Relaxed structures from a DFT study of Bi in place of Pb at the head-to-tail 90° domain wall on (101) in tetragonal PbTiO3

They can include metastable forms and reference structures, such as a clean host or a free molecule. Learned potentials proposed many of the starting structures, and made any amorphous part.

The defect with the wall at one place (BiO156Pb51Ti52, charge +1), relaxed in r2SCAN+rVV10:
260
Lattice="5.7218 7.7498 0 -5.7218 7.7498 0 3.587 -0.0001 37.0891" pbc="T T T"
O -4.187 5.812 0.404
O 1.536 5.812 0.405
O -4.187 9.688 0.404
O 1.536 9.688 0.405
O -1.315 1.938 0.463
O -1.315 5.813 0.463
O -1.315 9.688 0.463
O -1.315 13.563 0.462
O 0.131 3.875 1.829
O 0.131 7.75 1.829
O 5.853 7.75 1.829
O 0.131 11.625 1.829
Ti -0.049 1.938 2.098
Ti -0.049 5.813 2.098
Ti -0.049 9.688 2.098
Ti -0.05 13.563 2.098
Pb 2.719 3.876 2.231
Pb -3.002 7.75 2.231
Pb 2.719 7.75 2.231
Pb 2.72 11.625 2.231
O 1.483 1.938 3.271
O -1.379 5.813 3.281
O 1.483 5.813 3.271
O 4.343 5.813 3.281
O -1.379 9.688 3.281
O 1.483 9.688 3.271
O 4.343 9.688 3.281
O 1.483 13.563 3.271
O 2.801 3.875 4.687
O -2.921 7.75 4.687
O 2.801 7.75 4.687
O 2.801 11.625 4.687
Ti -3.167 5.813 4.96
Ti 2.555 5.813 4.96
Ti -3.167 9.688 4.96
Ti 2.555 9.688 4.96
Pb -0.421 3.875 5.073
Pb -0.421 7.75 5.073
Pb 5.301 7.75 5.073
Pb -0.421 11.625 5.074
O 1.244 1.938 6.137
O -1.61 5.813 6.13
O 1.244 5.813 6.137
O 4.112 5.813 6.13
O -1.61 9.688 6.13
O 1.244 9.688 6.137
O 4.112 9.688 6.13
O 1.244 13.563 6.136
O -0.304 3.875 7.554
O -0.304 7.75 7.555
O 5.418 7.75 7.554
O -0.304 11.625 7.555
Ti -0.56 1.938 7.818
Ti -0.56 5.813 7.818
Ti -0.56 9.688 7.818
Ti -0.56 13.563 7.818
Pb 2.182 3.875 7.933
Pb -3.54 7.75 7.933
Pb 2.181 7.75 7.933
Pb 2.182 11.625 7.933
O 1.008 1.938 8.989
O -1.868 5.813 8.998
O 1.008 5.813 8.989
O 3.854 5.813 8.998
O -1.868 9.688 8.998
O 1.008 9.688 8.989
O 3.854 9.688 8.998
O 1.008 13.563 8.989
O 2.313 3.875 10.415
O -3.409 7.75 10.415
O 2.312 7.75 10.415
O 2.313 11.625 10.415
Ti 2.067 1.938 10.673
Ti 2.067 5.813 10.674
Ti 2.067 9.688 10.674
Ti 2.067 13.563 10.673
Pb -0.921 3.875 10.779
Pb -0.921 7.75 10.779
Pb 4.8 7.75 10.779
Pb -0.921 11.625 10.779
O -2.091 5.813 11.844
O 3.631 5.813 11.844
O -2.091 9.688 11.844
O 3.631 9.688 11.844
O 0.755 1.938 11.861
O 0.754 5.813 11.861
O 0.755 9.688 11.861
O 0.755 13.563 11.861
O -0.769 3.876 13.254
O -0.769 7.75 13.255
O 4.953 7.75 13.255
O -0.769 11.625 13.254
Ti -0.954 5.813 13.525
Ti 4.767 5.812 13.525
Ti -0.954 9.687 13.525
Ti 4.767 9.688 13.525
Pb 1.785 3.876 13.6
Pb -3.938 7.75 13.598
Pb 1.785 7.75 13.601
Pb 1.785 11.624 13.6
O 0.559 1.938 14.667
O -2.311 5.813 14.726
O 0.558 5.812 14.668
O 3.41 5.813 14.725
O -2.311 9.688 14.726
O 0.558 9.688 14.668
O 3.41 9.688 14.725
O 0.559 13.563 14.667
O 1.953 3.876 16.092
O -3.77 7.75 16.091
O 1.954 7.75 16.091
O 1.953 11.625 16.092
Ti 2.147 1.938 16.333
Ti 2.147 5.813 16.335
Ti 2.147 9.688 16.335
Ti 2.147 13.563 16.333
Pb 5.11 7.75 16.45
Pb -0.611 3.878 16.452
Pb -0.61 7.75 16.455
Pb -0.611 11.622 16.452
O 0.6 1.939 17.518
O -2.263 5.815 17.54
O 0.601 5.815 17.521
O 3.462 5.814 17.538
O -2.263 9.686 17.541
O 0.601 9.685 17.521
O 3.462 9.687 17.538
O 0.601 13.562 17.518
O -0.726 3.878 18.935
O -0.727 7.751 18.941
O 4.998 7.751 18.939
O -0.726 11.623 18.935
Ti -0.471 5.812 19.189
Ti 5.251 5.812 19.181
Ti -0.471 9.689 19.19
Ti 5.251 9.689 19.181
Pb 2.511 3.868 19.289
Pb -3.209 7.751 19.288
Pb 2.51 7.75 19.282
Pb 2.511 11.633 19.289
O 0.825 1.951 20.379
O -2.036 5.813 20.38
O 0.83 5.812 20.382
O 3.686 5.807 20.369
O -2.036 9.688 20.38
O 0.83 9.689 20.382
O 3.686 9.694 20.369
O 0.825 13.55 20.379
O 2.362 3.878 21.805
O -3.368 7.751 21.795
O 2.373 7.751 21.783
O 2.362 11.623 21.805
Ti 2.63 1.93 22.048
Ti 2.641 5.815 22.027
Ti 2.641 9.687 22.027
Ti 2.63 13.571 22.048
Pb -0.101 3.854 22.127
Pb -0.114 7.751 22.128
Pb 5.608 7.751 22.141
Pb -0.101 11.648 22.127
O 1.043 1.95 23.209
O 1.057 5.84 23.227
O 3.932 5.808 23.226
O 1.057 9.662 23.227
O 3.932 9.693 23.226
O 1.044 13.551 23.21
O -1.81 5.842 23.255
O -1.811 9.66 23.256
O 5.481 7.751 24.629
O -0.245 3.882 24.669
O -0.331 7.751 24.657
O -0.245 11.62 24.67
Ti 0.049 5.777 24.87
Ti 5.753 5.831 24.898
Ti 0.05 9.725 24.87
Ti 5.753 9.671 24.897
Pb 3.001 3.887 24.997
Pb 3.011 7.751 25.011
Pb 3.001 11.616 24.997
Bi -2.551 7.752 25.165
O -1.588 5.882 26.031
O -1.587 9.62 26.032
O 1.354 1.901 26.057
O 1.325 5.814 26.077
O 4.181 5.825 26.071
O 1.326 9.688 26.077
O 4.181 9.677 26.071
O 1.353 13.601 26.058
O -2.833 7.751 27.411
O 2.904 3.867 27.479
O 2.882 7.751 27.507
O 2.904 11.635 27.479
Ti 3.11 1.975 27.785
Ti 3.139 5.821 27.761
Ti 3.139 9.681 27.761
Ti 3.109 13.527 27.785
Pb 0.372 3.889 27.905
Pb 0.396 7.751 27.898
Pb 6.084 7.751 27.888
Pb 0.372 11.613 27.906
O 1.58 1.917 28.93
O -1.272 5.806 28.922
O 1.574 5.798 28.926
O 4.451 5.814 28.934
O -1.272 9.696 28.923
O 1.573 9.703 28.926
O 4.45 9.688 28.934
O 1.58 13.585 28.93
O 0.279 3.87 30.348
O 0.279 11.632 30.349
O 0.284 7.751 30.352
O 5.988 7.751 30.359
Ti 0.522 5.812 30.635
Ti 6.234 5.818 30.644
Ti 0.522 9.689 30.635
Ti 6.234 9.684 30.644
Pb 3.493 3.881 30.774
Pb -2.224 7.75 30.774
Pb 3.49 7.751 30.766
Pb 3.492 11.62 30.773
O 1.835 1.935 31.804
O -1.038 5.811 31.794
O 1.838 5.81 31.803
O 4.682 5.811 31.802
O -1.038 9.69 31.794
O 1.838 9.691 31.803
O 4.682 9.69 31.802
O 1.835 13.566 31.804
O 3.382 3.875 33.224
O -2.337 7.75 33.217
O 3.382 7.75 33.223
O 3.381 11.626 33.224
Ti 3.615 1.939 33.505
Ti 3.613 5.814 33.509
Ti 3.613 9.687 33.509
Ti 3.614 13.562 33.505
Pb 0.873 3.875 33.626
Pb 0.871 7.75 33.625
Pb 6.596 7.75 33.626
Pb 0.873 11.626 33.626
O 2.062 1.936 34.662
O -0.784 5.813 34.675
O 2.06 5.813 34.663
O 4.937 5.813 34.678
O -0.784 9.687 34.675
O 2.06 9.688 34.663
O 4.937 9.688 34.678
O 2.062 13.565 34.662
O 0.739 3.875 36.073
O 0.738 7.75 36.073
O 6.46 7.75 36.075
O 0.739 11.625 36.073
Ti 0.909 5.813 36.365
Ti 6.63 5.813 36.365
Ti 0.908 9.688 36.365
Ti 6.63 9.688 36.365
Pb 3.88 3.875 36.459
Pb -1.842 7.75 36.459
Pb 3.881 7.75 36.46
Pb 3.88 11.626 36.459

The defect with the wall at one place (BiO156Pb51Ti52, charge +1), relaxed in r2SCAN+rVV10:
260
Lattice="5.7218 7.7498 0 -5.7218 7.7498 0 2.1353 -0.0001 37.0891" pbc="T T T"
O 1.108 1.938 0.402
O 1.108 5.813 0.401
O 1.108 9.688 0.401
O 1.108 13.562 0.402
O -1.744 5.813 0.459
O 3.979 5.813 0.458
O -1.744 9.688 0.459
O 3.979 9.688 0.458
O -0.285 3.875 1.826
O -0.284 7.75 1.825
O 5.436 7.75 1.825
O -0.285 11.625 1.826
Ti -0.48 1.938 2.069
Ti -0.48 5.813 2.067
Ti -0.48 9.687 2.067
Ti -0.48 13.562 2.069
Pb 2.279 3.872 2.186
Pb -3.444 7.75 2.188
Pb 2.28 7.75 2.183
Pb 2.279 11.628 2.185
O 1.067 1.936 3.255
O -1.791 5.815 3.274
O 1.068 5.812 3.252
O 3.928 5.813 3.272
O -1.791 9.686 3.274
O 1.068 9.688 3.252
O 3.928 9.687 3.272
O 1.067 13.565 3.255
O 2.398 3.873 4.669
O -3.323 7.75 4.674
O 2.396 7.75 4.671
O 2.398 11.628 4.668
Ti -3.578 5.812 4.922
Ti 2.144 5.812 4.913
Ti -3.578 9.688 4.922
Ti 2.144 9.688 4.913
Pb -0.837 3.883 5.022
Pb 4.886 7.75 5.015
Pb -0.84 7.75 5.022
Pb -0.837 11.617 5.022
O 0.844 1.938 6.116
O -2.012 5.813 6.113
O 0.849 5.801 6.113
O 3.71 5.807 6.102
O -2.012 9.688 6.113
O 0.849 9.7 6.112
O 3.71 9.693 6.102
O 0.844 13.561 6.116
O -0.686 3.873 7.536
O 5.026 7.75 7.516
O -0.678 7.75 7.527
O -0.686 11.627 7.537
Ti -0.963 1.936 7.758
Ti -0.953 5.821 7.78
Ti -0.953 9.68 7.78
Ti -0.964 13.564 7.759
Pb 1.778 3.897 7.86
Pb -3.93 7.75 7.86
Pb 1.79 7.75 7.873
Pb 1.778 11.603 7.86
O 0.633 5.801 8.941
O 0.633 9.699 8.941
O 0.62 1.911 8.958
O -2.234 5.841 8.988
O 3.468 5.808 8.958
O -2.234 9.66 8.989
O 3.468 9.693 8.958
O 0.62 13.589 8.958
O 1.921 3.869 10.402
O -3.714 7.75 10.388
O 1.918 7.75 10.361
O 1.921 11.631 10.401
Ti 1.627 1.974 10.602
Ti 1.644 5.83 10.629
Ti 1.644 9.67 10.63
Ti 1.627 13.527 10.602
Pb -1.325 3.864 10.728
Pb 4.387 7.751 10.741
Pb -1.325 11.636 10.728
Bi -1.494 7.75 10.898
O 0.35 1.937 11.808
O 3.217 5.824 11.802
O -2.459 5.881 11.764
O 0.322 5.851 11.789
O -2.459 9.619 11.764
O 0.322 9.65 11.789
O 3.217 9.677 11.802
O 0.35 13.563 11.808
O -1.214 7.75 13.144
O -1.227 3.884 13.21
O 4.515 7.75 13.238
O -1.228 11.617 13.21
Ti -1.434 5.777 13.516
Ti 4.258 5.821 13.492
Ti -1.435 9.724 13.517
Ti 4.258 9.68 13.492
Pb 1.303 3.864 13.637
Pb -4.442 7.751 13.629
Pb 1.313 7.751 13.62
Pb 1.303 11.638 13.637
O 0.102 1.953 14.657
O -2.775 5.805 14.654
O 0.095 5.835 14.661
O 2.947 5.814 14.665
O -2.775 9.696 14.654
O 0.095 9.666 14.661
O 2.947 9.687 14.665
O 0.102 13.548 14.657
O 1.394 3.882 16.079
O -4.333 7.751 16.083
O 1.406 7.751 16.091
O 1.394 11.619 16.08
Ti 1.15 1.94 16.366
Ti 1.159 5.818 16.377
Ti 1.159 9.684 16.377
Ti 1.15 13.562 16.367
Pb -1.821 3.871 16.505
Pb -1.827 7.751 16.506
Pb 3.903 7.751 16.498
Pb -1.821 11.631 16.505
O -0.166 1.941 17.534
O -3.013 5.811 17.526
O -0.164 5.816 17.536
O 2.711 5.811 17.533
O -3.013 9.69 17.526
O -0.164 9.685 17.536
O 2.711 9.69 17.534
O -0.166 13.56 17.534
O -1.716 7.751 18.949
O -1.713 3.876 18.956
O 4.009 7.751 18.956
O -1.713 11.625 18.956
Ti -1.947 5.812 19.237
Ti 3.776 5.815 19.242
Ti -1.947 9.689 19.237
Ti 3.776 9.687 19.242
Pb 0.794 3.876 19.358
Pb 0.793 7.751 19.359
Pb 6.518 7.751 19.357
Pb 0.794 11.625 19.358
O 2.451 1.938 20.407
O -0.395 5.815 20.395
O 2.452 5.814 20.41
O 5.329 5.813 20.395
O -0.395 9.686 20.395
O 2.452 9.688 20.41
O 5.329 9.688 20.395
O 2.451 13.563 20.407
O 0.926 3.876 21.805
O 0.927 7.751 21.808
O 6.649 7.751 21.806
O 0.926 11.625 21.805
Ti 0.757 1.938 22.099
Ti 0.757 5.813 22.099
Ti 0.757 9.688 22.099
Ti 0.757 13.563 22.099
Pb 3.507 3.876 22.192
Pb -2.215 7.751 22.192
Pb 3.506 7.751 22.193
Pb 3.507 11.626 22.192
O 2.265 1.939 23.225
O 2.264 5.813 23.227
O 2.264 9.689 23.227
O 2.265 13.563 23.225
O -0.607 5.813 23.284
O 5.115 5.813 23.284
O -0.607 9.688 23.284
O 5.115 9.688 23.284
O 3.669 3.876 24.652
O -2.053 7.751 24.651
O 3.669 7.751 24.652
O 3.669 11.626 24.652
Ti -1.87 5.813 24.921
Ti 3.852 5.813 24.921
Ti -1.87 9.688 24.921
Ti 3.852 9.688 24.921
Pb 1.085 3.876 25.054
Pb 1.084 7.751 25.054
Pb 6.806 7.751 25.054
Pb 1.085 11.626 25.054
O 2.318 1.938 26.093
O -0.542 5.813 26.104
O 2.318 5.813 26.093
O 5.18 5.813 26.104
O -0.542 9.688 26.104
O 2.318 9.688 26.093
O 5.18 9.688 26.104
O 2.318 13.563 26.093
O 1.002 3.876 27.51
O 1.002 7.751 27.51
O 6.723 7.751 27.51
O 1.002 11.626 27.51
Ti 1.248 1.938 27.784
Ti 1.248 5.813 27.784
Ti 1.248 9.688 27.784
Ti 1.248 13.563 27.784
Pb 4.224 3.876 27.897
Pb -1.498 7.751 27.897
Pb 4.224 7.751 27.897
Pb 4.224 11.626 27.897
O 2.559 1.938 28.96
O -0.31 5.813 28.953
O 2.559 5.813 28.96
O 5.412 5.813 28.953
O -0.31 9.688 28.953
O 2.559 9.688 28.96
O 5.412 9.688 28.953
O 2.559 13.563 28.96
O 4.107 3.876 30.378
O -1.615 7.751 30.378
O 4.107 7.751 30.378
O 4.107 11.626 30.378
Ti -1.359 5.813 30.641
Ti 4.363 5.813 30.641
Ti -1.359 9.688 30.641
Ti 4.363 9.688 30.641
Pb 1.621 3.876 30.757
Pb 1.621 7.751 30.757
Pb 7.343 7.751 30.757
Pb 1.621 11.626 30.757
O 2.795 1.938 31.813
O -0.051 5.813 31.822
O 2.795 5.813 31.813
O 5.671 5.813 31.822
O -0.05 9.688 31.822
O 2.795 9.688 31.813
O 5.671 9.688 31.822
O 2.795 13.563 31.813
O 1.491 3.876 33.239
O 1.491 7.75 33.239
O 7.213 7.75 33.239
O 1.491 11.626 33.239
Ti 1.736 1.938 33.497
Ti 1.735 5.813 33.497
Ti 1.736 9.688 33.497
Ti 1.736 13.563 33.497
Pb 4.723 3.875 33.603
Pb -0.999 7.75 33.603
Pb 4.723 7.75 33.603
Pb 4.723 11.625 33.603
O 3.049 1.938 34.685
O 0.172 5.813 34.667
O 3.049 5.813 34.685
O 5.894 5.813 34.667
O 0.172 9.688 34.667
O 3.049 9.688 34.685
O 5.894 9.688 34.667
O 3.049 13.563 34.685
O 4.572 3.875 36.078
O -1.15 7.75 36.078
O 4.572 7.75 36.078
O 4.573 11.626 36.078
Ti -0.967 5.813 36.348
Ti 4.755 5.812 36.348
Ti -0.967 9.687 36.348
Ti 4.755 9.688 36.347
Pb 2.013 3.875 36.423
Pb 2.014 7.75 36.422
Pb 7.734 7.75 36.425
Pb 2.013 11.626 36.423

The defect with the wall at one place (BiO156Pb51Ti52, charge +1), relaxed in r2SCAN+rVV10:
260
Lattice="5.7218 7.7498 0 -5.7218 7.7498 0 3.587 -0.0001 37.0891" pbc="T T T"
O -4.184 5.812 0.41
O 1.538 5.812 0.41
O -4.184 9.687 0.41
O 1.538 9.687 0.41
O -1.314 1.937 0.468
O -1.314 5.812 0.468
O -1.314 9.687 0.468
O -1.314 13.562 0.468
O 0.136 3.875 1.835
O 0.136 7.75 1.835
O 5.858 7.75 1.835
O 0.136 11.625 1.835
Ti -0.052 1.938 2.093
Ti -0.052 5.813 2.093
Ti -0.052 9.688 2.093
Ti -0.052 13.563 2.093
Pb 2.712 3.876 2.221
Pb -3.01 7.751 2.221
Pb 2.712 7.75 2.221
Pb 2.712 11.625 2.221
O 1.486 1.938 3.271
O -1.375 5.813 3.285
O 1.486 5.813 3.271
O 4.348 5.813 3.285
O -1.374 9.688 3.285
O 1.486 9.688 3.271
O 4.347 9.687 3.285
O 1.486 13.563 3.271
O 2.804 3.876 4.689
O -2.918 7.75 4.689
O 2.804 7.75 4.689
O 2.805 11.625 4.689
Ti -3.169 5.813 4.952
Ti 2.552 5.813 4.953
Ti -3.169 9.688 4.953
Ti 2.552 9.688 4.953
Pb -0.426 3.875 5.059
Pb -0.426 7.751 5.059
Pb 5.296 7.75 5.059
Pb -0.426 11.626 5.059
O 1.246 1.938 6.136
O -1.608 5.813 6.128
O 1.246 5.813 6.137
O 4.114 5.813 6.129
O -1.608 9.688 6.128
O 1.246 9.688 6.136
O 4.114 9.688 6.129
O 1.246 13.563 6.136
O -0.301 3.876 7.554
O -0.301 7.751 7.555
O 5.422 7.751 7.554
O -0.301 11.626 7.554
Ti -0.563 1.938 7.807
Ti -0.563 5.813 7.807
Ti -0.563 9.689 7.807
Ti -0.563 13.563 7.807
Pb 2.176 3.876 7.918
Pb -3.546 7.751 7.916
Pb 2.176 7.751 7.919
Pb 2.176 11.625 7.917
O 1.01 1.94 8.985
O -1.866 5.813 8.995
O 1.009 5.813 8.986
O 3.856 5.814 8.996
O -1.866 9.689 8.995
O 1.009 9.689 8.986
O 3.856 9.688 8.996
O 1.01 13.562 8.985
O 2.315 3.877 10.415
O -3.407 7.751 10.411
O 2.311 7.751 10.413
O 2.315 11.625 10.414
Ti 2.062 1.939 10.66
Ti 2.06 5.814 10.663
Ti 2.06 9.688 10.663
Ti 2.062 13.563 10.66
Pb -0.93 3.873 10.762
Pb -0.93 7.751 10.759
Pb 4.791 7.751 10.766
Pb -0.93 11.63 10.762
O -2.09 5.816 11.837
O 3.628 5.817 11.841
O -2.09 9.687 11.837
O 3.629 9.686 11.841
O 0.755 1.938 11.855
O 0.752 5.813 11.858
O 0.753 9.69 11.858
O 0.755 13.565 11.854
O -0.774 3.874 13.248
O -0.774 11.629 13.249
O -0.767 7.752 13.254
O 4.952 7.751 13.255
Ti -0.963 5.813 13.506
Ti 4.754 5.813 13.517
Ti -0.964 9.689 13.506
Ti 4.754 9.69 13.516
Pb 1.771 3.878 13.584
Pb -3.959 7.751 13.575
Pb 1.768 7.751 13.585
Pb 1.771 11.624 13.583
O 0.552 1.941 14.661
O -2.314 5.806 14.717
O 0.549 5.802 14.659
O 3.405 5.815 14.727
O -2.315 9.698 14.717
O 0.548 9.702 14.66
O 3.405 9.689 14.726
O 0.553 13.562 14.661
O 1.936 3.875 16.095
O -3.771 7.752 16.073
O 1.924 7.752 16.078
O 1.936 11.629 16.094
Ti 2.142 1.936 16.31
Ti 2.128 5.821 16.331
Ti 2.128 9.682 16.331
Ti 2.142 13.566 16.309
Pb -0.619 3.901 16.42
Pb -0.632 7.751 16.435
Pb 5.083 7.751 16.422
Pb -0.617 11.599 16.419
O 0.587 1.911 17.515
O -2.273 5.809 17.52
O 0.571 5.803 17.497
O 3.426 5.847 17.549
O -2.273 9.694 17.52
O 0.573 9.702 17.498
O 3.429 9.658 17.546
O 0.586 13.591 17.514
O -0.733 3.87 18.945
O -0.73 7.752 18.909
O 4.903 7.752 18.936
O -0.735 11.633 18.946
Ti -0.467 5.831 19.184
Ti 5.276 5.778 19.152
Ti -0.467 9.672 19.184
Ti 5.276 9.725 19.153
Pb 2.503 3.868 19.272
Pb -3.21 7.751 19.287
Pb 2.503 11.635 19.272
Bi 2.677 7.75 19.444
O 0.859 5.851 20.34
O 3.645 5.884 20.317
O 3.644 9.619 20.316
O 0.857 9.653 20.342
O 0.83 1.939 20.359
O -2.03 5.824 20.356
O -2.031 9.678 20.356
O 0.831 13.563 20.359
O 2.392 7.751 21.693
O 2.408 3.885 21.761
O -3.336 7.751 21.788
O 2.407 11.617 21.761
Ti 2.642 1.931 22.043
Ti 2.642 13.571 22.044
Ti 2.613 5.777 22.067
Ti 2.613 9.725 22.066
Pb -0.126 3.864 22.189
Pb -0.135 7.751 22.172
Pb 5.619 7.75 22.18
Pb -0.126 11.636 22.189
O 1.077 1.953 23.208
O -1.769 5.814 23.217
O 1.083 5.835 23.212
O 3.953 5.807 23.206
O -1.769 9.687 23.217
O 1.083 9.667 23.212
O 3.953 9.695 23.205
O 1.077 13.548 23.208
O -0.217 3.882 24.63
O -0.229 7.75 24.641
O 5.51 7.75 24.633
O -0.218 11.619 24.63
Ti 0.018 5.817 24.925
Ti 5.749 5.811 24.916
Ti 0.018 9.683 24.926
Ti 5.749 9.689 24.916
Pb -2.73 7.75 25.049
Pb 2.994 3.87 25.056
Pb 3 7.75 25.057
Pb 2.995 11.63 25.056
O 1.341 1.94 26.084
O -1.534 5.811 26.083
O 1.339 5.816 26.086
O 4.19 5.811 26.075
O -1.534 9.689 26.083
O 1.339 9.685 26.086
O 4.19 9.69 26.075
O 1.341 13.56 26.084
O 2.889 3.875 27.506
O -2.832 7.75 27.505
O 2.893 7.75 27.499
O 2.889 11.624 27.506
Ti 3.134 1.936 27.789
Ti 3.135 5.811 27.784
Ti 3.135 9.688 27.784
Ti 3.134 13.563 27.789
Pb 0.386 3.875 27.915
Pb 0.387 7.75 27.915
Pb 6.106 7.75 27.914
Pb 0.386 11.624 27.915
O 1.575 1.937 28.947
O 1.577 5.814 28.947
O 1.578 9.685 28.947
O 1.575 13.562 28.947
O -1.272 5.812 28.956
O 4.45 5.812 28.952
O -1.272 9.687 28.956
O 4.45 9.687 28.952
O 0.276 3.875 30.371
O 0.275 7.75 30.373
O 5.997 7.749 30.371
O 0.276 11.624 30.371
Ti 0.522 5.812 30.649
Ti 6.243 5.812 30.649
Ti 0.522 9.687 30.649
Ti 6.243 9.687 30.649
Pb 3.498 3.874 30.773
Pb -2.223 7.75 30.774
Pb 3.498 7.749 30.772
Pb 3.498 11.624 30.773
O 1.837 1.937 31.819
O -1.039 5.811 31.813
O 1.837 5.812 31.819
O 4.683 5.812 31.812
O -1.039 9.688 31.813
O 1.838 9.687 31.819
O 4.683 9.687 31.812
O 1.837 13.562 31.819
O 3.379 3.875 33.237
O -2.342 7.75 33.237
O 3.379 7.75 33.236
O 3.379 11.624 33.236
Ti 3.617 1.937 33.51
Ti 3.616 5.812 33.51
Ti 3.616 9.687 33.51
Ti 3.617 13.562 33.51
Pb 0.879 3.875 33.624
Pb 0.879 7.75 33.624
Pb 6.601 7.75 33.624
Pb 0.879 11.625 33.624
O 2.058 1.937 34.671
O -0.787 5.812 34.687
O 2.059 5.812 34.672
O 4.935 5.812 34.687
O -0.786 9.687 34.688
O 2.058 9.687 34.671
O 4.935 9.687 34.687
O 2.059 13.562 34.671
O 0.736 3.875 36.082
O 0.736 7.75 36.082
O 6.458 7.75 36.082
O 0.736 11.625 36.082
Ti 0.912 5.812 36.365
Ti 6.634 5.812 36.365
Ti 0.912 9.687 36.365
Ti 6.634 9.687 36.365
Pb 3.89 3.875 36.451
Pb -1.832 7.75 36.451
Pb 3.89 7.75 36.451
Pb 3.89 11.625 36.451
